Relaxed structures: BaTiO3/BaSnO3 on Sr0.5Ca0.5ZrO3(001)

Each layer is strained to the substrate's lattice, and an alloy is one ordered cell. In a superlattice, the layers' middles were held while the interfaces relaxed.

Bulk BaTiO3, strained in its (001) plane, started from a⁻a⁻c⁻ tilts (BaTiO3), relaxed in r2SCAN:
{"group": "Imma", "cell": {"a": 5.742, "b": 7.898, "c": 5.742}, "sites": [["Ba", "4e", 0, 0.25, 0.5], ["O", "4e", 0, 0.25, 0.0002], ["O", "8g", 0.25, 0.0001, 0.75], ["Ti", "4a", 0, 0, 0]]}

A superlattice of the two layers (24 Ba, 72 O, 11 Sn and 13 Ti atoms), relaxed in r2SCAN:
120
Lattice="5.742 0 0 0 5.742 0 0 0 48.6488" pbc="T T T"
Sn 5.74 0 0.07
O 1.473 1.472 0.08
O 4.272 1.472 0.08
Ti 2.866 2.871 0.085
O 1.469 4.266 0.08
O 4.267 4.274 0.079
O 0.003 0 2.123
Ba 2.873 0 2.104
Ba 0 2.872 2.104
O 2.871 2.871 2.074
Sn 0.001 0 4.2
O 1.436 1.437 4.189
O 4.306 1.435 4.186
Sn 2.872 2.871 4.179
O 1.437 4.307 4.188
O 4.307 4.306 4.186
Ba 2.871 0 6.273
O 5.74 0 6.275
Ba 0.001 2.871 6.273
O 2.874 2.871 6.27
Sn 0 0 8.356
O 1.431 1.44 8.354
O 4.302 1.431 8.359
Sn 2.871 2.871 8.356
O 1.44 4.311 8.354
O 4.311 4.302 8.359
O 0.003 0 10.446
Ba 2.871 0 10.446
Ba 0 2.871 10.446
O 2.868 2.871 10.446
Sn 0 0 12.535
O 1.431 1.44 12.537
O 4.302 1.431 12.532
Sn 2.871 2.871 12.535
O 1.44 4.311 12.537
O 4.311 4.302 12.532
Ba 2.871 0 14.624
O 5.739 0 14.624
Ba 0 2.871 14.624
O 2.874 2.871 14.624
Sn 0 0 16.71
O 1.438 1.433 16.708
O 4.309 1.439 16.71
Sn 2.871 2.872 16.71
O 1.433 4.305 16.707
O 4.304 4.31 16.711
O 0 0 18.795
Ba 2.871 0.001 18.795
Ba 0 2.872 18.795
O 2.869 2.871 18.796
Sn 0 0 20.882
O 1.434 1.437 20.88
O 4.304 1.434 20.877
Sn 2.871 2.871 20.882
O 1.436 4.308 20.879
O 4.309 4.304 20.879
O 5.741 0.026 22.978
Ba 5.741 2.842 22.958
O 2.87 2.895 22.978
Ba 2.87 5.714 22.957
O 1.472 1.502 24.943
O 4.271 1.502 24.943
Ti 2.872 2.728 24.942
O 1.399 4.373 24.941
O 4.341 4.372 24.94
Ti -0.001 5.599 24.941
Ba 2.871 -0.001 26.924
Ba 0.001 2.871 26.926
O 2.872 2.868 26.921
O 0 5.735 26.921
Ti 5.741 0.143 28.898
O 1.396 1.367 28.899
O 4.345 1.367 28.9
Ti 2.872 3.015 28.899
O 1.475 4.238 28.902
O 4.269 4.238 28.901
Ba 2.87 0.028 30.895
O 2.871 2.847 30.884
Ba 0 2.899 30.896
O 0 5.72 30.884
Ti 0 0 32.853
O 1.436 1.436 32.853
O 4.307 1.435 32.853
Ti 2.871 2.871 32.853
O 1.435 4.307 32.853
O 4.306 4.306 32.853
O 0 0 34.827
Ba 2.871 0 34.827
Ba 0 2.871 34.827
O 2.871 2.871 34.827
Ti 0 0 36.802
O 1.436 1.436 36.802
O 4.307 1.435 36.802
Ti 2.871 2.871 36.802
O 1.435 4.307 36.802
O 4.306 4.306 36.802
O 0 0 38.776
Ba 2.871 0 38.776
Ba 0 2.871 38.776
O 2.871 2.871 38.776
Ti 0.136 0.002 40.754
O 1.363 1.399 40.761
O 4.239 1.468 40.762
Ti 3.011 2.869 40.773
O 1.362 4.347 40.762
O 4.238 4.271 40.763
O 5.739 0.003 42.745
Ba 0.001 2.874 42.739
O 2.866 2.869 42.734
Ba 2.866 5.741 42.738
Ti 5.595 0.003 44.7
O 4.368 1.403 44.718
O 1.501 1.472 44.722
Ti 2.728 2.869 44.74
O 1.503 4.265 44.721
O 4.369 4.344 44.717
O 0.029 0 46.665
O 2.89 2.869 46.71
Ba 5.708 2.872 46.703
Ba 2.844 5.74 46.703
